Relaxed structures: Fm-3m BaTe(100) on Fd-3m Y2Ti2O7(100)

2 cells of BaTe(100) on 1 of Y2Ti2O7(100), with [010] along [011]; the film is strained by +1.5% and +1.5% in the plane and −0.2% along its normal. The learned potential PET-MAD placed the film on the substrate, for up to three pairs of terminations. DFT then relaxed up to 6 Å on each side of the interface, with the rest of the substrate held and the rest of the film rigid, and the same atoms of each slab alone.

The interface (12 Ba, 56 O, 12 Te, 16 Ti and 16 Y atoms), relaxed in r2SCAN+rVV10:
112
Lattice="7.1271 0 0 0 7.1271 0 0 0 56" pbc="T T F"
O 1.925 5.839 7.439
Y 2.168 3.989 8.693
Ti 1.789 7.102 8.694
O 2.769 1.557 9.179
O 0.155 0.417 9.305
O 0.303 3.689 9.602
O 4.84 6.044 9.742
O 2.008 5.826 9.971
O 3.584 3.689 10.331
Y 6.817 5.609 10.575
Ti 3.458 1.916 10.963
Y 7.096 2.03 10.972
Ti 3.726 5.542 11.014
O 3.562 0.151 11.877
O 2.003 2.161 11.999
O 5.071 2.2 11.951
O 7.112 0.076 12.127
O 5.132 5.122 12.198
O 2.234 5.06 12.347
O 7.118 3.546 12.763
Ti 1.793 3.687 13.449
Y 1.768 7.095 13.409
Y 5.387 0.023 13.467
Ti 5.38 3.6 13.474
O 3.564 3.564 14.253
O 3.564 0 14.707
O 1.461 2.103 14.707
O 5.666 2.103 14.707
O 1.461 5.024 14.707
O 5.666 5.024 14.707
O 0 0 15.161
Ti 0 1.782 15.967
Y 3.564 1.782 15.967
Ti 0 5.345 15.967
Y 3.564 5.345 15.967
O 0 3.564 16.773
O 1.461 1.461 17.227
O 5.666 1.461 17.227
O 3.564 3.564 17.227
O 1.461 5.666 17.227
O 5.666 5.666 17.227
O 3.564 0 17.681
Ti 1.782 0 18.487
Ti 5.345 0 18.487
Y 1.782 3.564 18.487
Y 5.345 3.564 18.487
O 0 0 19.293
O 2.103 1.461 19.747
O 5.024 1.461 19.747
O 0 3.564 19.747
O 2.103 5.666 19.747
O 5.024 5.666 19.747
O 3.564 3.564 20.201
Y 0 1.782 21.007
Ti 3.564 1.782 21.007
Y 0 5.345 21.007
Ti 3.564 5.345 21.007
O 3.564 0 21.813
O 0 0 22.267
O 2.103 2.103 22.267
O 5.024 2.103 22.267
O 2.103 5.024 22.267
O 5.024 5.024 22.267
O 0 3.564 22.72
Y 1.807 0.035 23.523
Ti 1.784 3.537 23.495
Ti 5.354 3.454 23.525
Y 5.341 0.071 23.553
O 3.552 3.563 24.196
O 5.726 2.106 24.723
O 3.566 0.011 24.805
O 1.534 2.079 24.788
O 5.58 5.037 24.89
O 1.494 5.002 24.955
O 0.01 7.068 25.111
Y 3.54 5.144 25.853
Ti 7.013 5.301 25.967
Ti 0.157 1.658 26.069
Y 3.391 1.675 26.297
O 0.007 3.532 26.665
O 1.427 1.146 27.246
O 5.739 1.301 27.206
O 3.934 3.577 27.227
O 3.584 6.683 27.549
O 6.436 5.825 27.714
Ti 5.05 0.031 28.442
Y 5.724 3.34 28.376
O 4.5 1.549 29.282
Ba 1.486 6.665 29.331
Te 0.602 2.6 30.838
Te 4.739 5.655 30.801
Ba 4.033 2.274 31.531
Ba 0.889 2.565 34.622
Te 1.028 6.131 34.621
Ba 4.587 6.059 34.676
Te 4.504 2.508 34.804
Te 0.99 2.544 38.172
Ba 4.553 2.544 38.172
Ba 0.99 6.108 38.172
Te 4.553 6.108 38.172
Ba 0.99 2.544 41.677
Te 4.553 2.544 41.677
Te 0.99 6.108 41.677
Ba 4.553 6.108 41.677
Te 0.992 2.547 45.166
Ba 4.558 2.547 45.188
Ba 0.994 6.111 45.188
Te 4.555 6.111 45.166
Ba 0.992 2.545 48.571
Ba 4.555 6.109 48.571
Te 4.556 2.547 48.651
Te 0.993 6.111 48.651

The strained slab of Fm-3m BaTe(100) alone (12 Ba and 12 Te atoms), relaxed in r2SCAN+rVV10:
24
Lattice="7.1271 0 0 0 7.1271 0 0 0 30.72" pbc="T T F"
Te 1.05 2.588 6.634
Te 4.614 6.151 6.634
Ba 4.613 2.585 6.713
Ba 1.049 6.149 6.713
Ba 1.048 2.585 10.096
Te 4.612 2.587 10.119
Ba 4.611 6.148 10.096
Te 1.048 6.151 10.119
Te 1.048 2.584 13.607
Ba 4.611 2.584 13.607
Ba 1.048 6.148 13.607
Te 4.611 6.148 13.607
Ba 1.048 2.584 17.111
Te 4.611 2.584 17.111
Te 1.048 6.148 17.111
Ba 4.611 6.148 17.111
Te 1.05 2.588 20.6
Ba 4.616 2.587 20.622
Ba 1.052 6.151 20.622
Te 4.613 6.151 20.6
Ba 1.05 2.586 24.006
Ba 4.613 6.149 24.006
Te 4.614 2.587 24.086
Te 1.05 6.151 24.086

The interface (12 Ba, 56 O, 12 Te, 16 Ti and 16 Y atoms), relaxed in r2SCAN+rVV10:
112
Lattice="7.1271 0 0 0 7.1271 0 0 0 56" pbc="T T F"
O 1.437 1.555 7.145
O 1.432 5.567 7.149
Y 1.88 3.56 8.07
Ti 1.342 7.125 8.06
O 6.942 0.001 9.192
O 0.252 3.563 9.4
O 2.249 1.294 9.475
O 2.248 5.834 9.477
O 3.549 3.562 9.89
Y 0.084 1.777 10.575
Y 0.085 5.354 10.573
Ti 3.372 5.287 10.749
Ti 3.37 1.833 10.752
O 3.602 0 11.524
O 5.123 2.097 11.71
O 5.124 5.031 11.709
O 0.037 -0.001 11.94
O 2.043 2.11 11.945
O 2.044 5.018 11.945
O 0.022 3.562 12.467
Y 5.338 0.001 13.081
Ti 5.426 3.565 13.056
Y 1.76 0 13.188
Ti 1.798 3.564 13.296
O 3.564 3.564 13.96
O 3.564 0 14.414
O 1.461 2.103 14.414
O 5.666 2.103 14.414
O 1.461 5.024 14.414
O 5.666 5.024 14.414
O 0 0 14.868
Ti 0 1.782 15.674
Y 3.564 1.782 15.674
Ti 0 5.345 15.674
Y 3.564 5.345 15.674
O 0 3.564 16.48
O 1.461 1.461 16.934
O 5.666 1.461 16.934
O 3.564 3.564 16.934
O 1.461 5.666 16.934
O 5.666 5.666 16.934
O 3.564 0 17.388
Ti 1.782 0 18.194
Ti 5.345 0 18.194
Y 1.782 3.564 18.194
Y 5.345 3.564 18.194
O 0 0 19
O 2.103 1.461 19.454
O 5.024 1.461 19.454
O 0 3.564 19.454
O 2.103 5.666 19.454
O 5.024 5.666 19.454
O 3.564 3.564 19.908
Y 0 1.782 20.714
Ti 3.564 1.782 20.714
Y 0 5.345 20.714
Ti 3.564 5.345 20.714
O 3.564 0 21.52
O 0 0 21.974
O 2.103 2.103 21.974
O 5.024 2.103 21.974
O 2.103 5.024 21.974
O 5.024 5.024 21.974
O 0 3.564 22.428
Ti 5.343 3.559 23.108
Y 5.322 7.103 23.197
Ti 1.832 3.514 23.313
Y 1.786 7.1 23.294
O 3.581 3.56 23.917
O 5.627 2.079 24.393
O 3.604 7.079 24.43
O 5.6 4.995 24.521
O 1.553 2.064 24.617
O 1.553 4.999 24.704
O 0.045 7.08 24.866
Ti 6.924 1.769 25.614
Ti 6.973 5.256 25.679
Y 3.678 1.76 25.785
Y 3.596 5.28 25.801
O 0.002 3.495 26.473
O 5.718 1.262 26.799
O 3.913 3.523 26.971
O 6.02 5.794 27.11
O 3.392 7.103 27.119
Y 5.623 3.511 28.325
Ti 4.877 6.992 28.276
O 4.545 5.446 29.138
O 5.449 1.322 29.219
Te 6.831 4.309 31.232
Ba 3.185 4.64 31.327
Te 2.935 1.004 31.439
Ba 6.589 0.832 31.482
Te 3.141 4.495 34.845
Ba 3.085 0.927 34.872
Te 6.64 0.878 34.924
Ba 6.697 4.438 34.855
Te 3.109 0.902 38.371
Ba 6.672 0.902 38.371
Ba 3.109 4.466 38.371
Te 6.672 4.466 38.371
Ba 3.109 0.902 41.876
Te 6.672 0.902 41.876
Te 3.109 4.466 41.876
Ba 6.672 4.466 41.876
Te 3.111 0.906 45.365
Ba 6.677 0.906 45.387
Ba 3.113 4.469 45.387
Te 6.674 4.469 45.365
Ba 3.111 0.904 48.771
Ba 6.674 4.467 48.771
Te 6.675 0.906 48.85
Te 3.111 4.469 48.85
